Relaxed point defects in Ba3InScO5Cu2Te2 (Cmce)

Each is one defect in a periodic cell, named by the atoms that it adds and removes. Nearby atoms may have rearranged, and its site needn't be the most stable one. Unless it was free, the lattice is the bulk crystal's, which may come from another functional.

Sc in place of one O atom (Ba24Cu16In8O39Sc9Te16, charge -2, atomic moments summing to 0.5 μB), loosely relaxed in r2SCAN:
112
Lattice="12.0574 0 0 0 0 12.0579 3.0144 -14.5724 0" pbc="T T T"
O 10.594 -9.642 0.042
O 7.643 -9.484 0.013
O 4.542 -9.44 0.039
O 13.65 -9.357 0.117
O 1.48 -5.266 0.05
Cu 4.676 -0.007 0.12
Cu 13.716 -14.558 0.199
Ba 6.359 -7.113 1.03
Ba 6.121 -11.335 1.385
In 9.089 -5.207 1.388
Ba 5.954 -3.279 1.446
Te 8.965 -1.527 1.425
Te 9.24 -13.016 1.483
Sc 3.075 -9.282 1.536
Sc 9.161 -9.328 1.529
O 9.187 -7.346 1.495
Te 2.875 -1.317 1.491
Te 3.1 -12.908 1.605
Ba 12.17 -11.209 1.565
Ba 12.119 -7.197 1.597
In 3.14 -5.145 1.646
Ba 12.1 -3.361 1.55
O 3.391 -7.356 1.951
O 7.527 -4.956 2.738
Cu 13.523 -14.567 2.838
Cu 7.439 -14.349 2.806
O 7.789 -10.099 2.921
O 4.659 -9.747 2.902
O 10.604 -9.654 2.973
O 10.436 -4.871 3.019
O 13.603 -9.432 3.069
Cu 4.534 -14.481 3.246
Cu 10.765 -14.516 3.157
O 1.317 -5.089 3.25
Sc 4.701 -7.782 3.574
O 6.621 -7.764 3.605
Sc 6.455 -9.646 4.338
In 5.737 -5.132 4.402
Ba 8.75 -3.303 4.441
Ba 9.251 -11.49 4.535
Sc 11.923 -9.212 4.517
O 11.729 -7.25 4.532
Ba 8.966 -7.06 4.451
Ba 2.895 -3.282 4.522
Te 11.926 -1.556 4.486
Te 5.866 -1.25 4.453
Te 12.316 -12.99 4.584
Te 6.065 -12.881 4.6
In 11.81 -5.109 4.637
Ba 3.052 -10.965 4.676
Ba 2.347 -7.02 5.03
O 4.696 -8.662 5.322
Cu 10.59 -14.472 5.85
Cu 1.465 -0.003 5.884
O 7.509 -9.652 6.003
O 10.516 -9.685 5.993
O 13.292 -9.282 5.99
O 7.385 -5.253 5.992
O 10.275 -4.837 6.037
Cu 7.458 -14.492 6.246
O 4.135 -4.96 6.219
Cu 10.599 -0.109 6.238
O 1.24 -5.035 6.268
Ba 5.887 -7.263 7.402
Ba 5.869 -3.357 7.372
In 9.052 -9.384 7.484
Sc 8.915 -5.317 7.507
Te 2.882 -1.583 7.528
Te 8.859 -1.575 7.466
Te 3.099 -13.19 7.637
Te 9.163 -13.034 7.603
Ba 6.008 -11.256 7.634
Ba 12.161 -11.193 7.577
In 3.038 -9.413 7.565
O 9.019 -7.28 7.559
Ba 11.894 -3.285 7.613
Ba 11.956 -7.354 7.685
Sc 2.862 -5.237 7.742
O 2.82 -7.217 7.8
O 7.474 -4.844 8.887
Cu 10.429 -0.086 8.911
Cu 4.454 -0.007 8.868
O 7.642 -9.691 9.033
O 10.589 -9.524 9.036
O 10.464 -5.074 9.037
O 4.451 -4.961 9.063
O 13.561 -9.575 9.198
O 4.672 -9.533 9.174
O 1.414 -4.826 9.198
Cu 7.672 -0.008 9.2
Cu 1.572 -0.099 9.259
O 6.223 -7.218 10.313
Ba 9.109 -7.318 10.437
Sc 6.058 -5.257 10.365
Ba 9.152 -11.279 10.542
O 11.948 -7.245 10.508
Ba 9.016 -3.312 10.462
Te 5.939 -1.57 10.457
Te 6.149 -13.065 10.562
Te 12.212 -13.026 10.611
Ba 3.108 -11.194 10.565
In 6.15 -9.307 10.57
In 12.086 -9.323 10.644
Ba 3.08 -7.302 10.579
Sc 12.037 -5.303 10.587
Te 11.96 -1.58 10.587
Ba 2.997 -3.385 10.708
O 7.606 -5.054 11.84
Cu 7.474 -0.004 11.849
Cu 4.358 -14.462 11.919
O 4.713 -5.179 11.898
O 10.615 -4.922 12.032

Sc in place of one Te atom (Ba24Cu16In8O40Sc9Te15, charge +1), loosely relaxed in r2SCAN:
112
Lattice="12.0574 0 0 0 0 12.0579 3.0144 -14.5724 0" pbc="T T T"
O 10.557 -9.572 0.009
O 4.522 -9.517 0.024
O 13.633 -9.516 0.02
Cu 10.399 -0.022 0.12
Cu 4.122 -0.009 0.396
Te 3.171 -13.211 1.449
Te 9.151 -13.08 1.4
Ba 11.976 -3.526 1.43
Ba 6.071 -11.172 1.478
Ba 12.121 -11.192 1.487
Sc 9.058 -9.272 1.497
Sc 3.045 -9.132 1.5
O 9.004 -7.339 1.5
Ba 12.105 -7.254 1.51
O 3.032 -7.2 1.485
Ba 5.957 -7.153 1.504
In 8.989 -5.253 1.457
In 2.961 -4.972 1.517
Ba 5.904 -3.334 1.513
Te 8.942 -1.622 1.535
Sc 2.288 -0.895 2.205
Cu 4.696 -0.112 2.793
Cu 10.516 -0.089 2.889
O 7.567 -9.613 2.991
O 10.572 -9.584 2.985
O 4.553 -9.477 2.988
O 13.589 -9.465 2.99
O 10.494 -5.062 3.007
O 7.509 -4.974 2.994
O 1.414 -5.248 3.1
O 4.563 -5.162 3.109
Cu 7.483 -0.005 3.137
Cu 3.642 -14 3.878
Te 6.081 -13.237 4.379
Te 12.174 -13.057 4.449
Ba 9.073 -11.274 4.445
Te 12.168 -1.841 4.393
Ba 3.038 -11.033 4.483
Sc 12.039 -9.276 4.491
Sc 6.088 -9.248 4.477
Ba 9.055 -7.283 4.476
Ba 2.998 -7.204 4.463
Ba 9.008 -3.336 4.52
Te 5.925 -1.55 4.537
O 11.921 -7.364 4.621
O 6.18 -7.335 4.567
In 6.069 -5.258 4.591
In 12.006 -5.284 4.593
Ba 3.07 -3.515 4.594
Cu 13.884 -14.556 5.781
O 7.549 -9.644 5.947
Cu 7.576 -0.001 5.873
O 10.597 -9.674 5.964
O 4.593 -9.533 5.987
O 13.558 -9.53 5.995
O 1.527 -5.071 6.103
O 4.522 -5.075 6.124
O 7.573 -4.969 6.073
O 10.502 -4.962 6.058
Cu 1.564 -0.092 6.076
Cu 4.479 -0.059 6.183
Te 9.13 -13.025 7.45
Te 3.096 -13.02 7.468
Ba 6.084 -11.261 7.474
Ba 12.102 -11.288 7.497
In 9.073 -9.373 7.463
In 3.05 -9.324 7.514
Ba 12.087 -7.359 7.528
Ba 6.028 -7.311 7.544
O 9.06 -7.281 7.48
Sc 9.044 -5.332 7.544
Te 9.11 -1.409 7.475
O 3.028 -7.258 7.639
Sc 3.013 -5.317 7.617
Ba 12.051 -3.37 7.577
Ba 6.035 -3.328 7.581
Te 2.965 -1.607 7.615
Cu 4.661 -0.019 8.894
Cu 13.71 -14.557 9.002
O 4.576 -9.635 9.011
O 7.566 -9.585 9.003
O 10.588 -9.61 8.992
O 13.597 -9.645 9.024
O 7.54 -5.015 9.015
O 10.521 -5.003 9.013
Cu 4.449 -14.565 9.108
O 1.497 -4.997 9.063
O 4.509 -4.976 9.068
Cu 10.506 -14.567 9.166
O 12.013 -7.294 10.421
Te 6.16 -13.053 10.462
Te 12.167 -12.994 10.511
Ba 9.098 -11.254 10.509
In 12.087 -9.365 10.547
O 6.065 -7.258 10.476
Ba 9.051 -7.323 10.528
Sc 12.024 -5.355 10.481
Sc 6.026 -5.311 10.512
Ba 9.003 -3.343 10.506
Ba 3.079 -11.216 10.552
In 6.061 -9.331 10.551
Ba 3.014 -7.202 10.622
Ba 2.989 -3.347 10.636
Te 5.937 -1.503 10.629
Te 12.027 -1.532 10.646
Cu 1.739 -0.102 11.844
Cu 7.672 -0.018 11.907
O 7.602 -9.596 12.041
O 1.385 -5.157 11.973
O 4.57 -5.089 11.988
O 10.508 -5.088 11.971
O 7.475 -4.991 12.016

Sc in place of one Te atom (Ba24Cu16In8O40Sc9Te15, charge +3), loosely relaxed in r2SCAN:
112
Lattice="12.0574 0 0 0 0 12.0579 3.0144 -14.5724 0" pbc="T T T"
O 4.459 -9.603 0.092
O 7.509 -9.598 0.105
O 10.471 -9.519 0.076
O 13.555 -9.526 0.065
Cu 1.359 -0.015 0.143
Te 9.144 -1.676 1.377
O 3.04 -7.328 1.532
Ba 12.017 -7.228 1.53
In 3.004 -5.249 1.475
In 9.017 -5.228 1.489
Ba 12.091 -3.362 1.453
Ba 6.014 -3.329 1.527
Te 3.038 -1.577 1.475
Te 8.953 -13.12 1.618
Te 2.934 -13.035 1.616
Ba 5.961 -11.235 1.577
Ba 12.024 -11.111 1.558
Sc 2.983 -9.263 1.571
Sc 8.982 -9.237 1.578
Ba 5.997 -7.258 1.569
O 8.978 -7.308 1.561
Cu 11.25 -14.164 2.285
Cu 1.536 -0.05 2.939
O 1.456 -5.094 3.009
O 4.486 -5.005 3.042
O 10.511 -4.982 3.018
O 4.459 -9.588 3.076
O 10.479 -9.55 3.066
O 7.461 -9.537 3.071
O 13.514 -9.518 3.066
O 7.487 -5.012 3.056
Cu 10.535 -0.083 3.071
Cu 4.308 -0.087 3.159
Cu 9.585 -14.108 3.965
Sc 11.989 -9.245 4.544
Ba 2.948 -7.319 4.537
Ba 8.985 -7.204 4.543
Ba 2.894 -3.459 4.518
Ba 9.001 -3.327 4.538
Te 12.087 -1.581 4.498
Te 11.935 -13.134 4.589
Te 5.902 -13.049 4.608
Ba 2.927 -11.234 4.568
Ba 8.95 -11.086 4.591
Sc 5.946 -9.252 4.55
O 5.912 -7.321 4.58
O 11.96 -7.317 4.573
In 5.972 -5.25 4.598
In 11.997 -5.243 4.568
Te 5.765 -1.728 4.792
O 4.482 -9.613 6.045
O 13.467 -9.585 6.031
Cu 10.604 -0.023 5.978
O 10.525 -9.579 6.056
O 7.429 -9.527 6.076
O 1.491 -5.051 6.086
O 4.434 -4.969 6.107
O 7.523 -5.037 6.088
O 10.47 -4.983 6.059
Cu 1.366 -0.152 6.168
Cu 7.348 -0.087 6.258
Sc 4.068 -0.178 6.484
In 2.951 -9.375 7.548
Ba 12.059 -3.341 7.543
Te 9.055 -1.56 7.511
Te 2.983 -13.148 7.645
Ba 12.012 -11.256 7.584
Ba 5.953 -11.184 7.631
In 8.999 -9.322 7.567
O 2.973 -7.302 7.563
Ba 5.997 -7.339 7.602
O 9.052 -7.252 7.565
Ba 12.009 -7.323 7.564
Sc 2.983 -5.383 7.587
Sc 9.035 -5.317 7.579
Te 8.945 -13.049 7.665
Ba 6.03 -3.481 7.658
Cu 2.085 -0.188 8.47
O 1.507 -4.981 9.031
O 10.558 -5.026 9.029
O 10.496 -9.605 9.092
O 13.518 -9.623 9.078
O 4.47 -9.549 9.108
O 7.492 -9.548 9.107
O 4.492 -5.061 9.075
O 7.529 -5.076 9.082
Cu 7.678 -0.027 9.088
Cu 4.4 -0.122 9.202
Cu 10.422 -0.004 9.191
Te 12.182 -1.511 10.422
O 12.057 -7.257 10.499
Sc 12.054 -5.316 10.515
Ba 9.075 -3.375 10.501
Ba 3.011 -3.347 10.516
Te 6.043 -1.576 10.502
Te 5.918 -13.141 10.613
Ba 2.965 -11.262 10.628
Ba 8.977 -11.222 10.639
In 12.014 -9.335 10.612
Ba 2.985 -7.342 10.585
O 6 -7.263 10.644
Ba 9.024 -7.289 10.585
Sc 6.014 -5.329 10.589
Te 12 -12.99 10.66
In 5.984 -9.338 10.654
Cu 10.7 -0.001 11.918
O 10.57 -5.06 12.024
O 1.49 -5.047 12.011
Cu 4.576 -0.02 12.004
Cu 7.464 -0.034 12.028
O 4.546 -4.979 12.056
O 7.496 -4.989 12.053

Sc in place of one Te atom (Ba24Cu16In8O40Sc9Te15, charge -1), loosely relaxed in r2SCAN:
112
Lattice="12.0574 0 0 0 0 12.0579 3.0144 -14.5724 0" pbc="T T T"
O 7.579 -9.57 0.047
O 10.527 -9.619 0.047
Cu 7.576 -0.009 0.033
O 4.492 -9.477 0.054
O 13.586 -9.482 0.051
Cu 10.509 -0.011 0.135
Te 8.833 -13.296 1.527
Te 3.229 -13.239 1.516
Ba 6.016 -11.21 1.548
Ba 12.098 -11.229 1.539
Sc 9.057 -9.254 1.541
Sc 3.016 -9.131 1.538
O 9.093 -7.325 1.517
O 3.009 -7.184 1.502
Ba 5.957 -7.233 1.513
Ba 12.145 -7.181 1.515
In 9.063 -5.246 1.463
In 3.019 -4.912 1.464
Ba 6.062 -3.481 1.482
Ba 12.076 -3.369 1.488
Te 9.024 -1.674 1.478
Sc 3.207 -1.518 1.49
Cu 10.501 -0.009 2.872
O 7.556 -9.564 3.021
O 10.554 -9.611 3.017
O 4.522 -9.459 3.011
O 13.568 -9.482 3.01
O 7.563 -5.036 3.004
O 10.547 -4.986 3.001
Cu 7.602 -0.062 2.973
O 1.431 -5.154 3.082
O 4.6 -5.171 3.084
Cu 1.851 -0.206 3.25
Cu 4.279 -0.083 3.338
Te 12.089 -13.065 4.486
Ba 9.055 -11.269 4.499
Ba 3.012 -11.196 4.467
Sc 6.047 -9.265 4.512
Sc 12.044 -9.267 4.506
Ba 9.029 -7.29 4.51
Ba 3.029 -7.182 4.453
Ba 2.987 -3.379 4.523
Ba 9.04 -3.321 4.526
Te 6.013 -1.611 4.483
Te 12.016 -1.536 4.489
O 6.131 -7.337 4.599
O 11.951 -7.34 4.6
In 6.055 -5.252 4.591
In 12.02 -5.25 4.586
Te 6.011 -12.859 4.695
Cu 7.655 -14.562 6.038
Cu 10.497 -14.57 5.953
Cu 4.373 -14.489 5.984
O 7.538 -9.552 5.994
O 10.581 -9.612 5.997
O 13.521 -9.588 5.991
O 4.542 -9.519 5.996
Cu 13.613 -14.564 6.085
O 1.517 -5.001 6.084
O 4.477 -5.024 6.083
O 7.564 -4.979 6.068
O 10.502 -4.971 6.061
Ba 12.056 -11.268 7.534
Ba 6.04 -11.169 7.542
In 2.993 -9.334 7.501
In 9.06 -9.342 7.5
O 2.953 -7.256 7.527
Ba 6.002 -7.322 7.549
Ba 12.065 -7.326 7.547
O 9.084 -7.249 7.527
Ba 5.989 -3.332 7.549
Ba 12.046 -3.308 7.543
Te 8.985 -1.514 7.518
Te 2.974 -1.448 7.507
Te 9.095 -13.029 7.574
Te 2.992 -12.944 7.565
Sc 2.99 -5.324 7.557
Sc 9.04 -5.302 7.555
Cu 7.472 -14.484 9.035
Cu 13.516 -14.55 8.993
O 10.547 -9.608 9.045
O 13.54 -9.58 9.046
O 4.5 -9.502 9.043
O 7.573 -9.522 9.048
O 1.485 -5.013 9.024
O 4.508 -5.046 9.025
O 7.537 -4.996 9.009
O 10.523 -4.969 9.014
Cu 4.494 -14.495 9.087
Cu 10.598 -14.57 9.16
Te 5.987 -12.768 10.451
O 6.102 -7.286 10.474
Ba 9.021 -7.349 10.543
O 11.945 -7.266 10.464
Sc 6.044 -5.346 10.489
Sc 12.022 -5.322 10.494
Ba 2.984 -3.379 10.514
Ba 9.029 -3.338 10.507
Te 12.016 -1.497 10.545
Te 12.094 -13.013 10.627
Ba 9.057 -11.269 10.583
Ba 2.996 -11.188 10.612
In 6.036 -9.368 10.584
In 12.045 -9.336 10.59
Ba 3.029 -7.222 10.619
Te 5.981 -1.546 10.555
Cu 4.256 -0.029 11.736
Cu 1.824 -0.188 11.824
O 4.617 -5.156 11.938
O 1.405 -5.136 11.943
O 7.531 -5.053 12.002
O 10.569 -4.988 12.008

Sc in place of one Te atom (Ba24Cu16In8O40Sc9Te15, charge -3), loosely relaxed in r2SCAN:
112
Lattice="12.0574 0 0 0 0 12.0579 3.0144 -14.5724 0" pbc="T T T"
O 10.538 -9.531 0.024
O 13.587 -9.38 0.027
Cu 13.488 -14.489 0.127
O 7.687 -9.357 0.139
O 4.403 -9.274 0.141
Cu 0.947 -0.18 0.335
Cu 5.08 -0.184 0.346
Sc 3.022 -1.49 1.08
Ba 6.052 -11.12 1.428
Ba 5.965 -7.271 1.42
In 2.996 -4.904 1.436
Te 9.265 -12.852 1.535
Te 2.921 -12.741 1.514
Ba 12.094 -11.083 1.527
Ba 12.131 -7.144 1.482
In 9.047 -5.253 1.491
Ba 6.02 -3.431 1.53
Ba 12.03 -3.347 1.533
Te 8.97 -1.528 1.52
Sc 9.098 -9.243 1.584
Sc 2.993 -9.081 1.572
O 2.955 -7.117 1.579
O 9.194 -7.305 1.655
Cu 4.687 -0.29 2.697
Cu 1.369 -0.233 2.712
Cu 13.601 -14.5 2.874
O 7.564 -9.567 3.043
O 4.537 -9.441 3.027
O 7.572 -4.995 3.033
O 10.52 -4.945 3.039
O 10.584 -9.565 3.091
O 13.568 -9.423 3.069
O 1.409 -5.081 3.08
O 4.578 -5.1 3.09
Cu 10.509 -14.549 3.155
Te 6.067 -13.206 4.286
Ba 3.022 -7.117 4.412
Ba 9.047 -11.274 4.53
Ba 3.07 -11.195 4.515
Sc 6.06 -9.251 4.502
Sc 12.064 -9.24 4.528
Ba 9.04 -7.236 4.493
Ba 2.98 -3.29 4.453
Ba 9.029 -3.257 4.535
Te 12.137 -13.02 4.553
O 6.129 -7.321 4.649
In 6.054 -5.24 4.585
In 12.009 -5.203 4.594
Te 5.994 -1.545 4.591
Te 11.993 -1.443 4.555
O 11.971 -7.297 4.677
Cu 4.658 -14.553 5.992
Cu 10.597 -14.557 5.981
O 10.615 -9.66 6.009
O 13.526 -9.656 5.995
O 4.599 -9.623 5.981
O 7.527 -9.636 5.98
O 1.509 -4.872 6.048
O 4.461 -4.95 6.04
O 7.57 -4.944 6.063
O 10.5 -4.88 6.064
Cu 4.378 -0.002 6.08
Cu 13.519 -14.553 6.242
O 2.854 -7.211 7.289
In 2.974 -9.29 7.428
In 9.112 -9.316 7.449
O 9.19 -7.221 7.382
Ba 12.085 -11.292 7.543
Sc 2.978 -5.297 7.481
Sc 9.047 -5.295 7.541
Ba 12.017 -3.275 7.547
Te 2.981 -1.652 7.536
Te 8.998 -13.086 7.561
Te 3.15 -13.025 7.569
Ba 6.06 -11.192 7.596
Ba 6.028 -7.413 7.606
Ba 12.065 -7.292 7.56
Ba 6.005 -3.393 7.558
Te 8.958 -1.523 7.627
O 7.657 -9.372 8.923
O 4.422 -9.318 8.907
Cu 13.628 -14.565 8.969
O 10.56 -9.662 9.047
O 13.551 -9.569 9.042
O 4.501 -5.138 9
O 7.537 -5.083 9.01
O 1.463 -5.038 8.981
O 10.516 -4.948 9.002
Cu 4.494 -0.095 9.011
Cu 1.492 -0.108 9.082
Cu 7.403 -0.004 9.196
O 11.91 -7.255 10.415
Te 12.117 -13.001 10.514
O 6.089 -7.38 10.493
Sc 6.05 -5.443 10.497
Sc 11.996 -5.323 10.484
Ba 2.982 -3.534 10.454
Ba 8.959 -11.217 10.57
Ba 3.131 -11.112 10.555
In 6.045 -9.592 10.566
In 12.05 -9.326 10.566
Ba 8.977 -7.427 10.575
Ba 3.087 -7.334 10.615
Ba 9.007 -3.413 10.558
Te 6.004 -1.713 10.575
Te 11.96 -1.615 10.589
Te 6.045 -13.741 11.017
Cu 10.595 -14.546 11.918
O 1.378 -5.15 11.922
O 4.607 -5.204 11.921
O 7.519 -5.138 12.028
O 10.556 -5.017 12.032

Sc in place of one Te atom (Ba24Cu16In8O40Sc9Te15, charge +2, atomic moments summing to 0.7 μB), loosely relaxed in r2SCAN:
112
Lattice="12.0574 0 0 0 0 12.0579 3.0144 -14.5724 0" pbc="T T T"
O 4.551 -4.983 0.006
Cu 4.388 -14.569 0.085
O 4.46 -9.591 0.092
O 7.527 -9.57 0.109
O 10.485 -9.509 0.08
O 13.563 -9.528 0.062
Ba 12.076 -3.356 1.449
Te 9.153 -1.68 1.381
O 3.041 -7.323 1.535
Ba 12.031 -7.222 1.529
In 3.005 -5.243 1.478
In 9.02 -5.221 1.488
Ba 6.017 -3.331 1.538
Te 3.013 -1.573 1.485
Te 8.987 -13.11 1.622
Te 2.947 -13.014 1.575
Ba 5.979 -11.225 1.577
Ba 12.022 -11.117 1.558
Sc 2.988 -9.259 1.571
Sc 8.994 -9.233 1.584
Ba 6 -7.253 1.572
O 9.001 -7.303 1.567
Cu 11.279 -14.165 2.296
O 1.452 -5.087 3.007
O 10.508 -4.983 3.017
Cu 1.479 -0.076 2.964
O 4.462 -9.57 3.074
O 10.49 -9.551 3.065
O 7.472 -9.517 3.074
O 13.513 -9.51 3.06
O 4.479 -4.997 3.05
O 7.489 -5.026 3.06
Cu 10.585 -0.025 3.06
Cu 4.31 -0.076 3.15
Cu 9.602 -14.112 3.967
Sc 11.99 -9.245 4.543
Ba 2.948 -7.306 4.534
Ba 2.882 -3.437 4.532
Ba 8.986 -3.324 4.535
Te 12.031 -1.602 4.503
Te 5.912 -13.065 4.613
Te 11.951 -13.137 4.601
Ba 2.928 -11.227 4.563
Ba 8.959 -11.088 4.587
Sc 5.949 -9.253 4.551
O 5.912 -7.319 4.584
O 11.956 -7.315 4.558
Ba 8.982 -7.207 4.552
In 5.964 -5.243 4.602
In 11.991 -5.238 4.565
Te 5.774 -1.735 4.76
O 4.482 -9.595 6.042
O 13.467 -9.559 6.029
O 10.526 -9.565 6.055
O 7.43 -9.523 6.076
O 1.486 -5.063 6.083
O 4.428 -4.975 6.115
O 7.511 -5.036 6.094
O 10.46 -4.987 6.056
Cu 10.607 -0.037 6.065
Cu 1.383 -0.213 6.169
Cu 7.351 -0.079 6.251
Sc 4.039 -0.216 6.523
In 2.954 -9.381 7.548
Ba 12.066 -3.344 7.535
Te 9.023 -1.577 7.53
Te 2.981 -13.083 7.609
Ba 12.01 -11.255 7.576
Ba 5.944 -11.201 7.624
In 8.999 -9.321 7.567
O 2.974 -7.302 7.571
Ba 5.999 -7.349 7.608
Ba 12.008 -7.321 7.563
O 9.044 -7.248 7.568
Sc 2.977 -5.381 7.589
Sc 9.027 -5.311 7.578
Te 8.961 -13.036 7.678
Ba 6.009 -3.452 7.664
Cu 2.031 -0.401 8.493
O 1.504 -4.981 9.033
O 10.553 -5.027 9.029
Cu 13.432 -14.565 9.112
O 10.501 -9.589 9.094
O 13.52 -9.615 9.077
O 4.479 -9.537 9.106
O 7.498 -9.546 9.109
O 4.492 -5.075 9.076
O 7.525 -5.071 9.085
Cu 7.603 -0.051 9.096
Cu 4.34 -0.209 9.174
Te 12.185 -1.489 10.389
O 12.061 -7.254 10.503
Sc 12.057 -5.313 10.511
Ba 9.079 -3.372 10.515
Ba 3.017 -3.346 10.51
Te 5.964 -13.088 10.614
Te 12.004 -12.997 10.627
Ba 2.982 -11.267 10.599
Ba 8.989 -11.226 10.648
In 12.021 -9.332 10.611
Ba 2.991 -7.341 10.587
O 6.002 -7.264 10.642
Ba 9.023 -7.294 10.583
Sc 6.014 -5.327 10.592
Te 6.042 -1.591 10.56
In 5.993 -9.347 10.658
Cu 10.696 0.001 11.917
O 10.574 -5.064 12.022
O 1.488 -5.044 12.013
Cu 4.561 -0.015 12.013
Cu 7.485 -0.021 12.015
O 7.499 -5.003 12.056

Sc in place of one Ba atom (Ba23Cu16In8O40Sc9Te16, charge +1), loosely relaxed in r2SCAN:
112
Lattice="12.0574 0 0 0 0 12.0579 3.0144 -14.5724 0" pbc="T T T"
O 4.497 -9.557 0.029
O 13.61 -9.552 0.026
O 7.57 -9.518 0.031
O 10.538 -9.513 0.032
Cu 4.509 -0.009 0.077
Te 2.98 -1.709 1.347
O 3.023 -7.276 1.441
Te 3.05 -13.089 1.525
Te 9.081 -13.052 1.524
Ba 6.049 -11.249 1.522
Ba 12.075 -11.245 1.511
Sc 9.053 -9.254 1.535
Sc 3.025 -9.235 1.53
Ba 6.057 -7.299 1.543
O 9.042 -7.307 1.517
Ba 12.032 -7.296 1.546
In 3.005 -5.18 1.478
In 9.034 -5.215 1.473
Ba 6.021 -3.278 1.503
Ba 12.024 -3.279 1.507
Te 9.002 -1.526 1.461
Cu 4.362 -0.017 2.799
Cu 1.649 -0.115 2.943
O 4.531 -9.518 3.007
O 7.54 -9.53 3.009
O 10.57 -9.529 3.003
O 13.584 -9.516 3.008
O 1.479 -5.019 2.98
O 4.524 -5.012 2.989
O 7.529 -5.009 3.011
O 10.534 -5.012 3.018
Cu 10.489 0.001 2.993
Cu 7.582 -0.01 3.086
Te 6.057 -13.117 4.54
Te 12.093 -12.992 4.535
Ba 3.043 -11.241 4.511
Ba 9.052 -11.23 4.501
Sc 12.069 -9.256 4.492
Sc 6.038 -9.248 4.493
Ba 3.01 -7.264 4.496
O 6.032 -7.303 4.506
O 12.065 -7.307 4.509
Ba 9.048 -7.24 4.516
Ba 2.995 -3.286 4.528
Ba 9.026 -3.278 4.524
Te 5.94 -1.505 4.507
Te 12.072 -1.521 4.51
In 6.028 -5.211 4.557
In 12.039 -5.214 4.556
Cu 10.525 -14.565 5.946
O 4.56 -9.518 5.997
O 7.508 -9.536 5.997
O 10.596 -9.532 6.002
O 13.552 -9.522 5.994
Cu 10.579 -0.003 6.045
O 1.51 -5.023 6.095
O 4.491 -5.027 6.09
O 7.558 -5.013 6.067
O 10.504 -5.019 6.063
Cu 1.59 -0.064 6.142
Cu 4.463 -0.052 6.238
Te 3.042 -13.018 7.528
Te 9.094 -12.993 7.529
Ba 6.036 -11.267 7.528
Ba 12.091 -11.26 7.541
In 3.023 -9.322 7.498
In 9.051 -9.34 7.497
Ba 6.063 -7.341 7.51
Ba 12.025 -7.342 7.505
Sc 3.003 -5.268 7.532
Ba 6.019 -3.288 7.537
Ba 12.03 -3.286 7.541
O 3.007 -7.215 7.618
O 9.036 -7.245 7.551
Sc 9.033 -5.304 7.552
Te 9.009 -1.469 7.567
Te 2.982 -1.657 7.691
Cu 7.595 -14.566 8.955
O 4.526 -9.559 9.045
O 7.542 -9.523 9.047
O 10.565 -9.523 9.044
O 7.487 -5.022 9.035
O 10.575 -5.019 9.037
Cu 4.484 -14.569 9.094
O 13.583 -9.559 9.054
Cu 10.658 -0.006 9.097
O 4.365 -4.853 9.174
O 1.64 -4.841 9.17
Cu 7.405 -0.024 9.185
Te 6.08 -13.048 10.539
Ba 3.017 -7.508 10.544
Ba 9.044 -7.323 10.538
O 5.946 -7.216 10.535
O 12.135 -7.205 10.529
Sc 6.033 -5.268 10.524
Sc 12.034 -5.258 10.523
Sc 3.005 -4.034 10.493
Ba 9.022 -3.293 10.531
Te 5.865 -1.646 10.549
Te 12.126 -1.646 10.549
Te 12.076 -13.068 10.561
Ba 3.03 -11.308 10.556
Ba 9.062 -11.246 10.571
In 6.036 -9.325 10.587
In 12.067 -9.313 10.585
O 1.625 -4.839 11.871
O 4.383 -4.848 11.868
Cu 7.411 -0.021 11.92
Cu 4.546 -14.57 12.007
O 7.463 -5.029 12.029
O 10.6 -5.028 12.026
Cu 10.625 -0.071 12.007
